Relaxed structures from a DFT study of interstitial Cu at the threading edge (a-type) dislocation in GaN (P63mc)

They can include metastable forms and reference structures, such as a clean host or a free molecule. Learned potentials proposed many of the starting structures, and made any amorphous part.

The defect in the dipole's cell (CuGa340N340, charge +3), relaxed in r2SCAN:
681
Lattice="27.1054 0 -0.0001 1.511 27.6512 -0.0001 0 0 10.3674" pbc="T T T"
Ga 12.818 1.77 0
Ga 26.249 1.756 0
Ga 2.559 1.937 0.002
Ga 9.424 1.948 0.002
Ga 5.996 2.109 0.003
Ga 4.135 4.706 0.015
Ga 7.853 4.724 0.015
Ga 1.944 7.346 0.004
Ga 10.046 7.397 0.004
Ga 4.793 7.806 0.006
Ga 7.203 7.826 0.007
Ga 27.196 10.037 0.001
Ga 11.897 10.127 0.001
Ga 3.001 10.393 0.005
Ga 8.983 10.436 0.005
Ga 5.991 10.636 0.007
Ga 10.53 13.129 -0.001
Ga 4.448 13.291 0.004
Ga 7.521 13.312 0.005
Ga 2.9 15.983 0
Ga 9.049 16.025 0.001
Ga 5.972 16.07 0.001
Ga 19.571 18.038 0.013
Ga 22.488 18.063 0.013
Ga 13.666 18.606 0
Ga 1.302 18.691 0.001
Ga 4.392 18.806 0
Ga 7.508 18.825 -0.001
Ga 10.61 18.753 0
Ga 18.509 21.143 0.012
Ga 23.55 21.175 0.014
Ga 15.413 21.319 0.009
Ga 26.659 21.371 0.01
Ga 2.716 21.507 0
Ga 12.276 21.462 -0.001
Ga 21.033 23.659 0.025
Ga 17.481 23.923 0.005
Ga 24.592 23.947 0.006
Ga 14.108 24.103 0.001
Ga 27.985 24.131 0.002
Ga 4.213 24.259 -0.001
Ga 19.343 26.479 0
Ga 22.721 26.482 0
Ga 15.928 26.671 0.001
Ga 26.153 26.679 0.001
Ga 2.455 26.857 0.001
Ga 12.542 26.851 0.001
Ga 5.838 26.999 0
Ga 9.173 26.997 0
Cu 21.026 20.428 0.509
N 19.524 7.003 1.949
N 22.737 7.025 1.95
N 17.975 9.807 1.94
N 21.079 9.772 1.939
N 14.9 9.945 1.943
N 24.175 9.851 1.94
N 27.219 10.045 1.944
N 11.87 10.137 1.946
N 3.039 10.377 1.933
N 8.94 10.42 1.933
N 5.988 10.661 1.92
N 19.525 12.552 1.93
N 22.576 12.573 1.93
N 16.498 12.693 1.936
N 25.587 12.765 1.936
N 13.505 12.908 1.941
N 1.437 13.065 1.937
N 10.532 13.134 1.938
N 4.438 13.3 1.934
N 7.528 13.321 1.934
N 21.037 15.281 1.909
N 18.039 15.415 1.93
N 24.03 15.46 1.93
N 15.077 15.676 1.939
N 26.978 15.778 1.938
N 12.084 15.877 1.94
N 2.888 15.993 1.938
N 9.058 16.035 1.939
N 5.971 16.074 1.939
N 19.564 18.081 1.928
N 22.494 18.102 1.928
N 16.676 18.433 1.935
N 25.379 18.494 1.934
N 13.669 18.621 1.943
N 1.299 18.7 1.942
N 4.39 18.808 1.943
N 7.511 18.827 1.943
N 10.616 18.762 1.943
N 19.521 1.524 1.963
N 16.192 1.582 1.964
N 22.857 1.57 1.964
N 12.814 1.749 1.964
N 26.254 1.73 1.964
N 2.565 1.918 1.968
N 9.418 1.932 1.969
N 5.995 2.094 1.979
N 17.881 4.272 1.957
N 21.164 4.259 1.956
N 24.473 4.332 1.959
N 14.585 4.367 1.96
N 0.735 4.495 1.966
N 11.237 4.535 1.967
N 4.174 4.711 1.983
N 7.812 4.731 1.984
N 16.318 7.067 1.95
N 25.964 7.139 1.953
N 13.11 7.206 1.954
N 2.112 7.356 1.959
N 9.872 7.409 1.96
N 5.209 7.801 1.951
N 6.784 7.813 1.951
N 18.481 21.158 1.968
N 23.571 21.183 1.968
N 15.427 21.311 1.96
N 26.643 21.357 1.96
N 2.711 21.497 1.951
N 9.104 21.548 1.95
N 12.283 21.459 1.951
N 5.908 21.563 1.95
N 21.032 23.617 1.991
N 17.485 23.894 1.968
N 24.586 23.912 1.968
N 14.114 24.076 1.961
N 27.979 24.098 1.96
N 4.21 24.238 1.958
N 10.797 24.224 1.959
N 7.508 24.281 1.958
N 19.348 26.45 1.971
N 22.716 26.45 1.971
N 15.931 26.641 1.965
N 26.15 26.643 1.965
N 2.452 26.826 1.963
N 12.546 26.825 1.963
N 5.835 26.979 1.966
N 9.177 26.979 1.966
Ga 19.835 19.921 2.468
Ga 22.221 19.942 2.469
Ga 17.851 0.665 2.59
Ga 21.191 0.665 2.59
Ga 14.471 0.827 2.592
Ga 24.586 0.826 2.593
Ga 0.888 1.004 2.595
Ga 11.085 1.006 2.595
Ga 4.308 1.171 2.595
Ga 7.681 1.172 2.595
Ga 16.221 3.431 2.59
Ga 19.52 3.373 2.589
Ga 22.826 3.416 2.59
Ga 12.887 3.583 2.593
Ga 26.179 3.561 2.594
Ga 2.476 3.743 2.602
Ga 9.506 3.76 2.602
Ga 5.996 3.954 2.61
Ga 17.908 6.115 2.588
Ga 21.133 6.1 2.588
Ga 14.688 6.208 2.589
Ga 24.371 6.169 2.589
Ga 0.522 6.322 2.59
Ga 11.455 6.367 2.59
Ga 3.803 6.508 2.605
Ga 8.19 6.53 2.604
Ga 19.519 8.84 2.588
Ga 16.401 8.908 2.59
Ga 22.649 8.861 2.589
Ga 13.325 9.05 2.593
Ga 25.755 8.974 2.593
Ga 1.697 9.184 2.602
Ga 10.297 9.245 2.601
Ga 4.606 9.579 2.601
Ga 7.385 9.597 2.601
Ga 17.977 11.638 2.587
Ga 21.057 11.599 2.586
Ga 24.132 11.682 2.589
Ga 14.942 11.789 2.59
Ga 27.153 11.892 2.592
Ga 11.947 11.995 2.592
Ga 3.006 12.213 2.595
Ga 8.977 12.257 2.595
Ga 5.989 12.436 2.6
Ga 19.508 14.365 2.582
Ga 22.577 14.387 2.582
Ga 16.488 14.524 2.587
Ga 25.591 14.597 2.588
Ga 13.518 14.759 2.588
Ga 1.442 14.903 2.59
Ga 10.528 14.974 2.591
Ga 4.448 15.114 2.595
Ga 7.509 15.136 2.595
Ga 21.036 17.066 2.569
Ga 18.028 17.23 2.584
Ga 24.041 17.276 2.585
Ga 15.109 17.524 2.585
Ga 26.956 17.618 2.587
Ga 12.102 17.717 2.589
Ga 2.873 17.82 2.592
Ga 5.957 17.9 2.592
Ga 9.049 17.863 2.591
Ga 16.898 20.256 2.607
Ga 25.166 20.311 2.608
Ga 1.166 20.526 2.594
Ga 13.808 20.454 2.592
Ga 4.328 20.637 2.59
Ga 10.671 20.593 2.589
Ga 7.504 20.658 2.589
Ga 19.121 22.917 2.588
Ga 22.944 22.94 2.588
Ga 15.732 23.13 2.585
Ga 26.347 23.172 2.586
Ga 2.58 23.324 2.588
Ga 12.416 23.289 2.587
Ga 5.871 23.394 2.588
Ga 9.139 23.381 2.588
Ga 21.031 25.535 2.589
Ga 17.589 25.725 2.594
Ga 24.483 25.74 2.594
Ga 14.196 25.906 2.592
Ga 27.896 25.924 2.592
Ga 4.173 26.072 2.591
Ga 7.507 26.118 2.591
Ga 10.832 26.059 2.591
N 17.909 6.121 4.541
N 21.13 6.108 4.541
N 14.7 6.212 4.542
N 24.358 6.178 4.542
N 0.47 6.321 4.542
N 11.51 6.361 4.542
N 3.638 6.503 4.54
N 8.358 6.524 4.54
N 19.516 8.836 4.532
N 16.398 8.899 4.533
N 22.648 8.857 4.533
N 13.329 9.034 4.535
N 25.753 8.963 4.534
N 1.684 9.162 4.539
N 10.312 9.218 4.54
N 4.567 9.555 4.516
N 7.428 9.574 4.516
N 17.966 11.624 4.526
N 21.058 11.588 4.525
N 24.146 11.666 4.527
N 14.931 11.773 4.531
N 27.168 11.873 4.533
N 11.933 11.969 4.535
N 3.014 12.191 4.527
N 8.97 12.234 4.528
N 5.99 12.396 4.518
N 19.501 14.343 4.514
N 22.589 14.364 4.515
N 16.486 14.518 4.526
N 25.598 14.59 4.527
N 13.51 14.738 4.533
N 1.451 14.885 4.53
N 10.517 14.954 4.531
N 4.454 15.092 4.528
N 7.501 15.112 4.528
N 21.039 17.006 4.487
N 18.071 17.239 4.516
N 24.003 17.286 4.517
N 15.137 17.512 4.534
N 26.932 17.609 4.533
N 12.11 17.704 4.536
N 2.863 17.809 4.534
N 5.951 17.89 4.534
N 9.046 17.85 4.534
N 20.238 19.865 4.457
N 21.821 19.879 4.458
N 13.88 20.448 4.549
N 28.201 20.523 4.548
N 4.305 20.638 4.543
N 10.691 20.591 4.543
N 7.502 20.659 4.542
N 5.866 23.408 4.548
N 9.141 23.393 4.549
N 17.845 0.69 4.558
N 21.196 0.691 4.558
N 14.468 0.852 4.556
N 24.588 0.856 4.556
N 0.893 1.042 4.558
N 11.079 1.038 4.558
N 4.315 1.214 4.564
N 7.674 1.213 4.564
N 16.216 3.45 4.551
N 19.519 3.39 4.55
N 22.83 3.439 4.551
N 12.883 3.605 4.554
N 26.183 3.588 4.554
N 2.483 3.78 4.566
N 9.499 3.794 4.566
N 5.996 4.032 4.585
N 17.105 20.244 4.56
N 24.964 20.302 4.56
N 19.197 22.936 4.56
N 22.871 22.959 4.56
N 15.767 23.135 4.554
N 26.314 23.181 4.553
N 2.566 23.339 4.55
N 12.428 23.299 4.551
N 21.032 25.568 4.568
N 17.598 25.739 4.562
N 24.474 25.757 4.561
N 14.199 25.927 4.556
N 27.892 25.951 4.556
N 4.175 26.102 4.556
N 7.506 26.143 4.555
N 10.829 26.086 4.556
Ga 19.642 18.093 5.125
Ga 22.419 18.115 5.127
Ga 19.52 1.547 5.181
Ga 16.19 1.607 5.182
Ga 22.858 1.598 5.182
Ga 12.82 1.767 5.184
Ga 26.247 1.753 5.184
Ga 2.558 1.934 5.186
Ga 9.425 1.945 5.185
Ga 5.996 2.107 5.187
Ga 17.883 4.286 5.179
Ga 21.16 4.274 5.179
Ga 24.462 4.348 5.18
Ga 14.595 4.379 5.179
Ga 0.709 4.498 5.183
Ga 11.265 4.534 5.182
Ga 4.134 4.706 5.199
Ga 7.854 4.723 5.199
Ga 19.522 7.006 5.177
Ga 22.719 7.029 5.177
Ga 16.333 7.068 5.177
Ga 25.911 7.14 5.179
Ga 13.165 7.204 5.178
Ga 1.943 7.347 5.188
Ga 10.046 7.398 5.188
Ga 4.792 7.807 5.19
Ga 7.203 7.826 5.19
Ga 17.973 9.799 5.178
Ga 21.074 9.764 5.178
Ga 24.166 9.843 5.181
Ga 14.909 9.936 5.18
Ga 27.194 10.041 5.185
Ga 11.898 10.129 5.185
Ga 3 10.394 5.189
Ga 8.983 10.437 5.189
Ga 5.991 10.636 5.191
Ga 19.518 12.533 5.177
Ga 22.58 12.556 5.178
Ga 16.494 12.683 5.177
Ga 25.59 12.758 5.179
Ga 13.501 12.892 5.18
Ga 1.442 13.062 5.183
Ga 10.531 13.13 5.183
Ga 4.447 13.292 5.188
Ga 7.521 13.313 5.189
Ga 21.038 15.244 5.176
Ga 18.048 15.408 5.171
Ga 24.022 15.456 5.172
Ga 15.073 15.658 5.179
Ga 26.984 15.768 5.181
Ga 12.079 15.864 5.182
Ga 2.895 15.985 5.185
Ga 9.05 16.027 5.185
Ga 5.971 16.071 5.185
Ga 16.716 18.41 5.188
Ga 25.343 18.476 5.19
Ga 13.689 18.604 5.184
Ga 1.28 18.689 5.185
Ga 4.383 18.805 5.184
Ga 7.508 18.825 5.184
Ga 10.62 18.753 5.184
Ga 18.83 21.114 5.151
Ga 23.23 21.141 5.151
Ga 15.542 21.298 5.171
Ga 26.533 21.349 5.172
Ga 2.674 21.501 5.181
Ga 12.32 21.456 5.18
Ga 5.899 21.568 5.182
Ga 9.112 21.55 5.181
Ga 21.031 23.695 5.19
Ga 17.51 23.897 5.187
Ga 24.562 23.92 5.188
Ga 14.128 24.086 5.182
Ga 27.965 24.113 5.183
Ga 10.801 24.235 5.182
Ga 4.206 24.252 5.182
Ga 7.507 24.292 5.182
Ga 19.344 26.486 5.184
Ga 22.72 26.489 5.184
Ga 15.934 26.663 5.185
Ga 26.146 26.669 5.185
Ga 2.45 26.85 5.184
Ga 12.547 26.844 5.184
Ga 5.837 26.995 5.184
Ga 9.175 26.993 5.184
N 19.521 1.522 7.146
N 16.193 1.581 7.148
N 22.856 1.568 7.148
N 12.816 1.746 7.148
N 26.253 1.727 7.147
N 17.881 4.272 7.14
N 21.164 4.258 7.14
N 24.473 4.331 7.143
N 14.585 4.367 7.143
N 0.735 4.494 7.15
N 19.523 7.002 7.132
N 22.737 7.024 7.133
N 16.318 7.067 7.134
N 25.964 7.139 7.137
N 13.111 7.207 7.138
N 2.112 7.357 7.143
N 9.873 7.409 7.144
N 5.209 7.802 7.134
N 6.783 7.813 7.135
N 17.975 9.807 7.123
N 21.079 9.771 7.122
N 14.901 9.947 7.126
N 24.175 9.85 7.124
N 27.218 10.047 7.127
N 11.87 10.139 7.13
N 3.038 10.378 7.116
N 8.941 10.421 7.117
N 5.988 10.661 7.104
N 19.525 12.549 7.113
N 22.575 12.571 7.113
N 16.502 12.696 7.118
N 25.583 12.769 7.118
N 13.507 12.91 7.125
N 1.435 13.067 7.121
N 10.533 13.136 7.122
N 4.436 13.301 7.117
N 7.528 13.322 7.118
N 21.037 15.274 7.1
N 18.051 15.417 7.104
N 24.017 15.465 7.104
N 15.084 15.681 7.123
N 26.97 15.784 7.122
N 12.088 15.879 7.123
N 2.884 15.995 7.122
N 9.06 16.036 7.122
N 5.97 16.075 7.123
N 19.603 18.086 7.052
N 22.45 18.113 7.054
N 16.7 18.435 7.129
N 25.353 18.497 7.129
N 13.682 18.623 7.126
N 1.285 18.701 7.125
N 4.385 18.808 7.126
N 7.511 18.827 7.127
N 10.621 18.762 7.126
N 18.669 21.132 7.086
N 23.391 21.158 7.086
N 15.464 21.318 7.116
N 26.608 21.364 7.116
N 2.698 21.497 7.13
N 9.108 21.547 7.132
N 12.297 21.459 7.129
N 5.905 21.562 7.132
N 14.12 24.072 7.142
N 27.974 24.093 7.142
N 4.208 24.236 7.141
N 10.799 24.222 7.141
N 7.508 24.28 7.141
N 15.936 26.633 7.148
N 26.146 26.635 7.148
N 2.451 26.824 7.146
N 12.547 26.823 7.146
N 5.835 26.978 7.149
N 9.178 26.977 7.149
N 2.564 1.917 7.152
N 9.418 1.931 7.152
N 5.995 2.094 7.162
N 11.238 4.534 7.15
N 4.174 4.711 7.167
N 7.812 4.731 7.168
N 21.032 23.615 7.176
N 17.504 23.867 7.154
N 24.568 23.886 7.153
N 19.35 26.446 7.156
N 22.714 26.447 7.156
Ga 17.851 0.663 7.775
Ga 21.191 0.663 7.775
Ga 14.473 0.823 7.775
Ga 24.584 0.822 7.776
Ga 0.888 1.003 7.778
Ga 11.086 1.005 7.778
Ga 4.308 1.171 7.778
Ga 7.682 1.171 7.778
Ga 16.221 3.429 7.774
Ga 19.52 3.371 7.773
Ga 22.826 3.415 7.774
Ga 12.888 3.581 7.777
Ga 26.179 3.559 7.777
Ga 2.476 3.742 7.786
Ga 9.506 3.76 7.785
Ga 5.996 3.954 7.793
Ga 17.908 6.114 7.772
Ga 21.133 6.099 7.772
Ga 14.688 6.208 7.773
Ga 24.371 6.168 7.773
Ga 0.522 6.321 7.774
Ga 11.455 6.366 7.773
Ga 3.803 6.508 7.788
Ga 8.19 6.531 7.788
Ga 19.519 8.839 7.772
Ga 16.401 8.907 7.773
Ga 22.649 8.86 7.773
Ga 25.756 8.974 7.777
Ga 13.325 9.05 7.776
Ga 1.696 9.185 7.785
Ga 10.297 9.246 7.785
Ga 4.606 9.58 7.784
Ga 7.385 9.598 7.784
Ga 17.977 11.636 7.772
Ga 21.057 11.595 7.77
Ga 24.132 11.68 7.773
Ga 14.944 11.79 7.772
Ga 27.151 11.894 7.775
Ga 11.948 11.997 7.775
Ga 3.004 12.214 7.779
Ga 8.977 12.258 7.779
Ga 5.988 12.437 7.783
Ga 19.507 14.355 7.771
Ga 22.578 14.378 7.771
Ga 16.492 14.525 7.77
Ga 25.586 14.599 7.771
Ga 13.522 14.762 7.772
Ga 1.438 14.905 7.775
Ga 10.53 14.975 7.774
Ga 4.446 15.116 7.779
Ga 7.509 15.137 7.778
Ga 21.035 17.044 7.766
Ga 18.038 17.213 7.768
Ga 24.028 17.261 7.77
Ga 15.116 17.525 7.777
Ga 26.948 17.62 7.779
Ga 12.108 17.72 7.773
Ga 2.867 17.822 7.776
Ga 5.955 17.901 7.775
Ga 9.051 17.864 7.774
Ga 16.899 20.269 7.773
Ga 25.161 20.327 7.772
Ga 1.153 20.528 7.768
Ga 13.821 20.457 7.767
Ga 4.323 20.638 7.77
Ga 10.676 20.594 7.769
Ga 7.505 20.658 7.77
Ga 19.15 22.918 7.795
Ga 22.916 22.941 7.794
Ga 15.735 23.135 7.775
Ga 26.345 23.176 7.775
Ga 2.579 23.324 7.771
Ga 12.417 23.288 7.77
Ga 5.87 23.393 7.771
Ga 9.14 23.38 7.771
Ga 21.031 25.533 7.778
Ga 17.593 25.714 7.772
Ga 24.478 25.729 7.773
Ga 14.196 25.904 7.773
Ga 27.896 25.923 7.774
Ga 4.173 26.071 7.774
Ga 7.507 26.117 7.774
Ga 10.832 26.059 7.774
Ga 19.62 19.755 7.873
Ga 22.439 19.782 7.876
N 17.847 0.684 9.742
N 21.194 0.686 9.742
N 14.466 0.858 9.738
N 24.591 0.862 9.738
N 0.896 1.047 9.741
N 11.077 1.043 9.741
N 4.316 1.217 9.748
N 7.673 1.216 9.748
N 16.217 3.449 9.735
N 19.519 3.388 9.734
N 22.829 3.438 9.734
N 12.883 3.607 9.737
N 26.183 3.59 9.737
N 2.483 3.782 9.749
N 9.499 3.795 9.749
N 17.91 6.12 9.725
N 21.13 6.108 9.725
N 14.7 6.212 9.726
N 24.357 6.178 9.725
N 0.47 6.322 9.725
N 11.509 6.361 9.725
N 3.638 6.503 9.724
N 8.358 6.524 9.724
N 19.516 8.836 9.716
N 16.398 8.898 9.717
N 22.648 8.856 9.716
N 13.328 9.031 9.718
N 25.753 8.962 9.717
N 1.686 9.16 9.722
N 10.311 9.218 9.723
N 4.568 9.554 9.699
N 7.428 9.573 9.699
N 17.967 11.623 9.71
N 21.058 11.588 9.709
N 24.145 11.666 9.711
N 14.926 11.765 9.713
N 27.174 11.866 9.715
N 11.931 11.967 9.719
N 3.017 12.189 9.71
N 8.969 12.233 9.711
N 5.99 12.395 9.702
N 19.499 14.347 9.701
N 22.591 14.368 9.701
N 16.469 14.498 9.706
N 25.615 14.57 9.707
N 13.502 14.733 9.716
N 1.459 14.88 9.712
N 10.513 14.951 9.714
N 4.458 15.089 9.711
N 7.5 15.11 9.711
N 21.038 17.046 9.68
N 18.019 17.191 9.692
N 24.054 17.238 9.693
N 15.105 17.502 9.717
N 26.962 17.599 9.716
N 12.095 17.699 9.718
N 2.878 17.805 9.716
N 9.042 17.848 9.717
N 5.955 17.887 9.717
N 19.635 19.8 9.682
N 22.431 19.828 9.685
N 16.868 20.269 9.716
N 25.198 20.329 9.716
N 1.174 20.526 9.721
N 13.8 20.451 9.721
N 4.329 20.638 9.723
N 10.666 20.591 9.723
N 7.502 20.658 9.723
N 15.733 23.149 9.743
N 26.348 23.196 9.742
N 2.58 23.345 9.734
N 12.414 23.305 9.734
N 5.87 23.411 9.732
N 9.137 23.396 9.732
N 17.587 25.752 9.739
N 24.485 25.772 9.738
N 14.191 25.939 9.738
N 27.9 25.963 9.737
N 4.179 26.107 9.739
N 7.506 26.146 9.738
N 10.826 26.091 9.739
N 5.996 4.034 9.768
N 19.134 22.924 9.759
N 22.935 22.951 9.758
N 21.032 25.541 9.755
Ga 19.52 1.545 10.365
Ga 16.191 1.606 10.365
Ga 22.857 1.597 10.365
Ga 17.883 4.285 10.362
Ga 21.16 4.274 10.363
Ga 24.461 4.347 10.363
Ga 14.596 4.378 10.363
Ga 0.709 4.499 10.366
Ga 11.264 4.535 10.366
Ga 19.522 7.006 10.361
Ga 22.719 7.029 10.361
Ga 16.333 7.068 10.361
Ga 25.911 7.139 10.362
Ga 13.164 7.203 10.361
Ga 17.973 9.798 10.362
Ga 21.074 9.765 10.362
Ga 24.165 9.842 10.365
Ga 14.908 9.932 10.364
Ga 19.519 12.535 10.363
Ga 22.579 12.557 10.364
Ga 16.487 12.672 10.363
Ga 25.596 12.747 10.365
Ga 13.498 12.889 10.363
Ga 1.444 13.059 10.366
Ga 21.038 15.259 10.357
Ga 18.024 15.385 10.365
Ga 24.046 15.432 10.366
Ga 15.064 15.653 10.362
Ga 26.992 15.762 10.364
Ga 12.074 15.862 10.365
Ga 16.68 18.413 10.358
Ga 25.377 18.48 10.359
Ga 5.909 21.57 10.366
Ga 9.101 21.553 10.366
Ga 10.793 24.241 10.366
Ga 7.507 24.296 10.366
